Relaxed structures: Pm-3n V3Sb(100) on P42/mnm MoO2(001)

1 cell of V3Sb(100) on 1 of MoO2(001), with [001] along [100]; the film is strained by +0.3% and +0.3% in the plane and +0.0% along its normal. The learned potential PET-MAD placed the film on the substrate, for up to three pairs of terminations. DFT then relaxed up to 6 Å on each side of the interface, with the rest of the substrate held and the rest of the film rigid, and the same atoms of each slab alone.

The interface (9 Mo, 18 O, 5 Sb and 15 V atoms), relaxed in r2SCAN+rVV10:
47
Lattice="4.912 0 0 0 4.912 0 0 0 38.4" pbc="T T F"
O 1.306 1.305 7.65
O 3.607 3.607 7.642
Mo 4.91 4.91 7.895
Mo 2.455 2.452 9.003
O 1.086 3.823 9.045
O 3.824 1.087 9.05
O 1.378 1.375 10.332
O 3.535 3.534 10.331
Mo 0 4.91 10.339
Mo 2.457 2.454 11.566
O 3.851 1.058 11.745
O 1.057 3.852 11.744
Mo 0 0 13.153
O 1.382 1.382 13.153
O 3.53 3.53 13.153
O 3.83 1.087 14.453
Mo 2.45 2.457 14.548
O 1.076 3.809 14.46
Mo 4.903 4.908 15.677
O 1.359 1.344 15.807
O 3.529 3.565 15.834
Mo 2.433 2.45 17.029
O 3.8 1.04 17.059
O 0.954 3.791 17.285
O 1.35 1.445 18.402
Mo 4.661 0.299 18.709
O 3.536 3.467 18.679
V 0.456 2.872 19.183
V 3.589 3.605 20.711
V 3.758 1.151 20.917
Sb 1.263 4.862 20.926
V 1.123 2.415 21.988
Sb 3.582 2.459 23.265
V 2.377 4.902 23.349
V 4.821 4.902 23.279
V 1.127 2.426 24.457
V 3.569 1.202 25.718
V 3.568 3.658 25.719
Sb 1.114 4.886 25.719
V 1.113 2.432 26.947
Sb 3.569 2.428 28.074
V 2.33 4.883 28.221
V 4.808 4.885 28.213
V 1.112 2.43 29.454
V 3.553 1.237 30.402
V 3.551 3.621 30.402
Sb 1.098 4.885 30.798

The strained slab of Pm-3n V3Sb(100) alone (5 Sb and 15 V atoms), relaxed in r2SCAN+rVV10:
20
Lattice="4.912 0 0 0 4.912 0 0 0 25.6" pbc="T T F"
V 0.624 2.388 7.247
Sb 1.235 4.844 8.185
V 3.666 1.211 8.444
V 3.666 3.564 8.444
V 1.101 2.388 9.48
V 4.844 4.844 10.734
Sb 3.583 2.388 10.841
V 2.344 4.844 10.759
V 1.124 2.388 12.028
V 3.597 1.159 13.23
V 3.596 3.616 13.23
Sb 1.141 4.843 13.23
V 1.14 2.389 14.458
Sb 3.597 2.385 15.586
V 2.358 4.841 15.733
V 4.835 4.843 15.724
V 1.14 2.387 16.965
V 3.581 1.194 17.913
V 3.579 3.579 17.914
Sb 1.126 4.843 18.309

The interface (9 Mo, 18 O, 5 Sb and 15 V atoms), relaxed in r2SCAN+rVV10:
47
Lattice="4.912 0 0 0 4.912 0 0 0 38.4" pbc="T T F"
O 1.306 1.305 7.54
O 3.607 3.607 7.533
Mo 4.91 4.91 7.785
O 3.824 1.087 8.941
Mo 2.455 2.452 8.893
O 1.086 3.823 8.936
O 1.378 1.375 10.223
O 3.535 3.534 10.222
Mo 0 4.91 10.229
Mo 2.457 2.454 11.457
O 3.851 1.058 11.636
O 1.057 3.852 11.635
Mo 0 0 13.043
O 1.382 1.382 13.043
O 3.53 3.53 13.043
O 3.798 1.059 14.348
O 1.114 3.853 14.347
Mo 2.457 2.456 14.448
Mo 0.001 0 15.604
O 1.303 1.42 15.699
O 3.61 3.492 15.699
Mo 2.457 2.455 16.947
O 3.79 0.912 17.057
O 1.124 3.998 17.056
O 1.271 1.661 18.342
O 3.644 3.249 18.342
Mo 0.002 4.911 18.651
V 1.094 2.4 20.069
V 3.821 2.508 20.069
Sb 2.458 4.91 20.181
V 0.002 4.909 21.264
V 2.461 1.226 22.576
Sb 0.002 2.453 22.575
V 2.455 3.68 22.576
V 0.001 4.909 23.785
V 1.231 2.452 25.008
V 3.686 2.454 25.009
Sb 2.457 4.909 25.009
V 0.002 4.909 26.207
Sb 4.911 2.453 27.394
V 2.454 1.222 27.468
V 2.455 3.685 27.467
V 0.002 4.911 28.728
V 1.107 2.454 29.837
V 3.81 2.454 29.841
Sb 2.458 4.91 30.002
V 0 4.911 30.921

The strained slab of Pm-3n V3Sb(100) alone (5 Sb and 15 V atoms), relaxed in r2SCAN+rVV10:
20
Lattice="4.912 0 0 0 4.912 0 0 0 24" pbc="T T F"
Sb 2.46 4.907 6.442
V 1.343 2.451 6.939
V 3.576 2.451 6.939
V 0.004 4.905 7.85
V 2.46 1.203 9.088
V 2.46 3.696 9.087
Sb 0.004 2.449 9.211
V 0.004 4.905 10.351
V 1.233 2.449 11.584
V 3.689 2.45 11.584
Sb 2.459 4.905 11.584
V 0.004 4.905 12.782
V 2.456 1.218 14.043
Sb 0.002 2.45 13.97
V 2.457 3.682 14.043
V 0.004 4.907 15.303
V 1.109 2.45 16.413
V 3.812 2.45 16.416
Sb 2.46 4.906 16.577
V 0.002 4.908 17.496
